Relaxed structures from a DFT study of octafluorocyclobutane adsorbed on amorphous SiO2 with 4.1 Si-CH3 per nm²

They can include metastable forms and reference structures, such as a clean host or a free molecule. Learned potentials proposed many of the starting structures, and made any amorphous part.

A slab (C10F8H24O54Si29), relaxed in r2SCAN+rVV10 with the first 34 atoms held:
125
Lattice="12.0481 0 0 -0.1842 12.0409 0 0 0 32" pbc="T T F"
H 6.495 8.504 5
H 1.397 2.37 5.221
H 5.891 4.253 5.189
H 11.44 11.547 5.236
O 0.269 11.591 5.618
O 0.771 2.226 5.933
O 8.161 3.645 6.092
H 10.633 4.226 6.212
Si 6.606 3.958 6.436
Si 6.571 8.685 6.449
Si 0.771 0.764 6.654
O 7.192 10.182 6.744
H 2.94 4.14 6.884
Si 9.444 3.98 7.027
O 5.941 2.668 7.147
O 7.549 7.546 7.092
O 5.076 8.57 7.086
O 2.237 0.405 7.21
O 6.488 5.182 7.481
O 9.145 0.083 7.704
O 11.695 0.874 7.784
O 9.067 5.368 7.81
O 3.884 10.753 7.875
O 9.703 2.679 7.951
Si 7.654 6.183 7.968
Si 7.948 10.878 8
Si 3.326 0.06 8.346
Si 10.2 1.178 8.301
Si 4.285 9.267 8.312
O 8.806 9.659 8.647
O 2.967 8.441 8.835
O 6.863 11.426 9.101
O 5.329 9.28 9.562
O 2.308 11.819 9.685
Si 2.998 4.304 8.334
O 2.989 5.898 8.476
O 4.468 1.165 8.658
Si 5.356 2.518 8.665
O 4.367 3.745 8.985
O 1.78 3.625 9.168
O 7.331 6.454 9.528
Si 2.851 7.029 9.591
O 6.514 2.621 9.811
O 10.334 1.087 9.901
Si 9.219 9.486 10.207
O 1.422 6.814 10.334
O 10.695 10.053 10.457
O 11.709 3.275 10.579
O 4.148 7.027 10.579
Si 1.281 3.336 10.684
O 9.042 7.974 10.716
Si 7.101 11.457 10.711
O 9.015 3.144 10.817
Si 10.439 2.337 10.929
Si 4.982 8.396 10.915
Si 7.571 2.408 11.024
Si 7.704 7.087 10.964
Si 2.025 0.316 11.132
O 7.924 0.84 11.065
O 8.195 10.354 11.095
O 1.97 1.95 11.214
O 0.34 11.849 11.364
O 6.423 7.958 11.513
O 1.663 4.592 11.677
O 5.877 11.227 11.74
Si 1.178 6.152 11.801
O 3.971 9.247 11.847
Si 11.449 10.613 11.769
O 8.061 5.991 12.075
O 0.312 9.355 12.221
O 2.795 11.66 12.247
O 10.735 1.779 12.402
O 11.73 6.196 12.438
O 7.047 2.727 12.532
O 1.958 7.201 12.79
Si 3.385 10.304 12.93
O 10.416 11.21 12.887
H 10.392 4.309 13.174
H 8.903 3.457 13.286
Si 1.168 8.543 13.329
Si 5.992 11.195 13.402
Si 10.317 0.675 13.512
Si 8.574 5.85 13.626
H 7.115 9.082 13.695
H 8.315 10.364 13.704
O 8.754 0.984 13.849
C 9.47 4.243 13.752
O 6.204 0.676 13.926
Si 7.34 1.816 13.891
O 2.273 9.575 13.862
O 4.566 10.657 13.945
Si 11.333 6.626 14
O 9.746 6.958 13.984
C 7.316 10.099 14.037
O 0.084 8.011 14.405
H 6.313 5.456 14.5
H 6.764 7.155 14.619
C 7.132 6.135 14.743
H 9.724 3.957 14.771
H -0.014 4.371 14.803
H 0.328 0.652 14.855
C 11.328 0.902 15.029
H 7.29 10.106 15.129
C 11.951 5.374 15.218
H 11.275 1.939 15.367
C 7.107 2.755 15.454
H 6.085 3.138 15.488
H 0.896 5.689 15.545
H 7.788 3.578 15.634
F 10.115 9.704 15.63
H 10.963 0.271 15.84
H 7.394 6.002 15.794
H 11.318 5.327 16.106
F 0.616 10.26 16.225
H 7.209 2.037 16.272
F 10.242 7.859 16.813
C 10.55 9.16 16.764
C 0.009 9.464 17.106
F 0.747 8.378 17.344
F 9.405 11.059 17.774
C 10.1 9.947 18.05
C 11.604 10.22 18.412
F -0.117 11.516 18.432
F 9.443 9.21 18.947
F -0.049 9.629 19.543

A slab (C10F8H24O54Si29), relaxed in r2SCAN+rVV10 with the first 34 atoms held:
125
Lattice="12.0481 0 0 -0.1842 12.0409 0 0 0 32" pbc="T T F"
H 6.495 8.504 5
H 1.397 2.37 5.221
H 5.891 4.253 5.189
H 11.44 11.547 5.236
O 0.269 11.591 5.618
O 0.771 2.226 5.933
O 8.161 3.645 6.092
H 10.633 4.226 6.212
Si 6.606 3.958 6.436
Si 6.571 8.685 6.449
Si 0.771 0.764 6.654
O 7.192 10.182 6.744
H 2.94 4.14 6.884
Si 9.444 3.98 7.027
O 5.941 2.668 7.147
O 7.549 7.546 7.092
O 5.076 8.57 7.086
O 2.237 0.405 7.21
O 6.488 5.182 7.481
O 9.145 0.083 7.704
O 11.695 0.874 7.784
O 9.067 5.368 7.81
O 3.884 10.753 7.875
O 9.703 2.679 7.951
Si 7.654 6.183 7.968
Si 7.948 10.878 8
Si 3.326 0.06 8.346
Si 10.2 1.178 8.301
Si 4.285 9.267 8.312
O 8.806 9.659 8.647
O 2.967 8.441 8.835
O 6.863 11.426 9.101
O 5.329 9.28 9.562
O 2.308 11.819 9.685
Si 2.997 4.304 8.334
O 2.99 5.899 8.477
O 4.468 1.165 8.658
Si 5.356 2.518 8.665
O 4.367 3.745 8.985
O 1.78 3.627 9.169
O 7.329 6.454 9.527
Si 2.851 7.029 9.591
O 6.513 2.621 9.812
O 10.333 1.087 9.901
Si 9.219 9.486 10.206
O 1.423 6.815 10.334
O 10.695 10.051 10.454
O 11.709 3.273 10.579
O 4.148 7.028 10.58
Si 1.28 3.337 10.685
O 9.041 7.973 10.716
Si 7.101 11.456 10.711
O 9.015 3.143 10.818
Si 10.439 2.336 10.929
Si 4.981 8.397 10.915
Si 7.57 2.407 11.025
Si 7.703 7.087 10.963
Si 2.024 0.316 11.132
O 7.923 0.839 11.066
O 8.196 10.353 11.095
O 1.972 1.951 11.214
O 0.338 11.853 11.36
O 6.423 7.959 11.514
O 1.66 4.592 11.678
O 5.878 11.225 11.742
Si 1.175 6.153 11.801
O 3.969 9.247 11.848
Si 11.451 10.614 11.764
O 8.058 5.988 12.072
O 0.322 9.36 12.211
O 2.791 11.66 12.248
O 10.733 1.777 12.402
O 11.724 6.199 12.433
O 7.049 2.725 12.534
O 1.954 7.2 12.793
Si 3.383 10.304 12.932
O 10.418 11.206 12.884
H 10.392 4.311 13.173
H 8.91 3.451 13.291
Si 1.165 8.546 13.327
Si 5.992 11.193 13.403
Si 10.318 0.67 13.512
Si 8.569 5.846 13.623
H 7.112 9.078 13.701
H 8.314 10.357 13.709
C 9.472 4.242 13.753
O 6.205 0.673 13.927
O 8.754 0.978 13.85
Si 7.342 1.812 13.893
O 2.271 9.575 13.865
O 4.565 10.657 13.946
Si 11.326 6.632 13.994
O 9.738 6.957 13.981
C 7.314 10.095 14.041
O 0.07 8.022 14.394
H 6.307 5.447 14.493
H 6.754 7.147 14.611
C 7.124 6.128 14.737
H 0.339 0.673 14.833
H 9.729 3.961 14.772
H -0.017 4.38 14.805
C 11.335 0.894 15.025
H 7.287 10.104 15.133
C 11.952 5.385 15.214
H 11.262 1.923 15.383
C 7.113 2.752 15.456
H 6.092 3.139 15.491
H 0.9 5.702 15.532
H 7.798 3.572 15.636
F 10.101 9.668 15.666
H 10.995 0.237 15.826
H 7.384 5.997 15.789
H 11.326 5.345 16.107
H 7.213 2.033 16.274
F 0.58 10.249 16.346
F 10.191 7.813 16.838
C 10.528 9.109 16.793
C -0.005 9.355 17.147
F 0.742 8.257 17.25
F 9.566 11.081 17.829
C 10.104 9.881 18.096
C 11.61 9.975 18.528
F 0.006 11.212 18.756
F 9.314 9.203 18.928
F 11.9 9.183 19.567

A slab (C10F8H24O54Si29), relaxed in r2SCAN+rVV10 with the first 34 atoms held:
125
Lattice="12.0481 0 0 -0.1842 12.0409 0 0 0 32" pbc="T T F"
H 6.495 8.504 5
H 1.397 2.37 5.221
H 5.891 4.253 5.189
H 11.44 11.547 5.236
O 0.269 11.591 5.618
O 0.771 2.226 5.933
O 8.161 3.645 6.092
H 10.633 4.226 6.212
Si 6.606 3.958 6.436
Si 6.571 8.685 6.449
Si 0.771 0.764 6.654
O 7.192 10.182 6.744
H 2.94 4.14 6.884
Si 9.444 3.98 7.027
O 5.941 2.668 7.147
O 7.549 7.546 7.092
O 5.076 8.57 7.086
O 2.237 0.405 7.21
O 6.488 5.182 7.481
O 9.145 0.083 7.704
O 11.695 0.874 7.784
O 9.067 5.368 7.81
O 3.884 10.753 7.875
O 9.703 2.679 7.951
Si 7.654 6.183 7.968
Si 7.948 10.878 8
Si 3.326 0.06 8.346
Si 10.2 1.178 8.301
Si 4.285 9.267 8.312
O 8.806 9.659 8.647
O 2.967 8.441 8.835
O 6.863 11.426 9.101
O 5.329 9.28 9.562
O 2.308 11.819 9.685
Si 2.997 4.304 8.334
O 2.99 5.899 8.477
O 4.468 1.165 8.658
Si 5.356 2.518 8.665
O 4.367 3.745 8.985
O 1.78 3.626 9.168
O 7.329 6.454 9.527
Si 2.851 7.029 9.591
O 6.513 2.622 9.812
O 10.333 1.087 9.901
Si 9.219 9.486 10.207
O 1.422 6.815 10.334
O 10.694 10.052 10.455
O 11.709 3.273 10.579
O 4.148 7.027 10.58
Si 1.28 3.337 10.685
O 9.041 7.973 10.716
Si 7.101 11.457 10.711
O 9.015 3.144 10.817
Si 10.438 2.337 10.929
Si 4.981 8.397 10.915
Si 7.57 2.408 11.024
Si 7.703 7.087 10.963
Si 2.024 0.316 11.132
O 7.923 0.84 11.065
O 8.195 10.353 11.095
O 1.972 1.951 11.214
O 0.338 11.853 11.361
O 6.423 7.958 11.513
O 1.661 4.592 11.678
O 5.877 11.226 11.741
Si 1.175 6.153 11.801
O 3.97 9.247 11.848
Si 11.45 10.615 11.766
O 8.058 5.988 12.072
O 0.319 9.359 12.214
O 2.792 11.66 12.248
O 10.732 1.778 12.402
O 11.725 6.198 12.434
O 7.047 2.726 12.533
O 1.954 7.201 12.792
Si 3.383 10.304 12.932
O 10.417 11.209 12.886
H 10.391 4.31 13.175
H 8.908 3.452 13.291
Si 1.165 8.545 13.327
Si 5.991 11.194 13.402
Si 10.316 0.673 13.512
Si 8.57 5.847 13.623
H 7.112 9.081 13.699
H 8.313 10.36 13.709
O 8.752 0.979 13.849
C 9.47 4.242 13.754
O 6.203 0.675 13.926
Si 7.34 1.814 13.892
O 2.271 9.575 13.864
O 4.565 10.658 13.946
Si 11.327 6.63 13.995
O 9.739 6.957 13.981
C 7.313 10.097 14.04
O 0.072 8.019 14.397
H 6.306 5.452 14.491
H 6.756 7.151 14.612
C 7.125 6.13 14.737
H 0.334 0.675 14.841
H 9.726 3.961 14.774
H -0.018 4.377 14.805
C 11.33 0.902 15.027
H 7.285 10.106 15.132
C 11.952 5.383 15.215
H 11.259 1.934 15.377
C 7.109 2.753 15.455
H 6.089 3.141 15.489
H 0.899 5.699 15.534
H 7.795 3.573 15.636
F 10.095 9.687 15.639
H 10.984 0.253 15.832
H 7.383 5.997 15.789
H 11.324 5.343 16.108
H 7.208 2.035 16.273
F 0.58 10.266 16.287
F 10.203 7.836 16.817
C 10.527 9.135 16.769
C -0.01 9.405 17.118
F 0.736 8.311 17.27
F 9.493 11.082 17.794
C 10.091 9.913 18.066
C 11.599 10.075 18.475
F -0.048 11.338 18.629
F 9.348 9.21 18.922
F -0.119 9.351 19.55
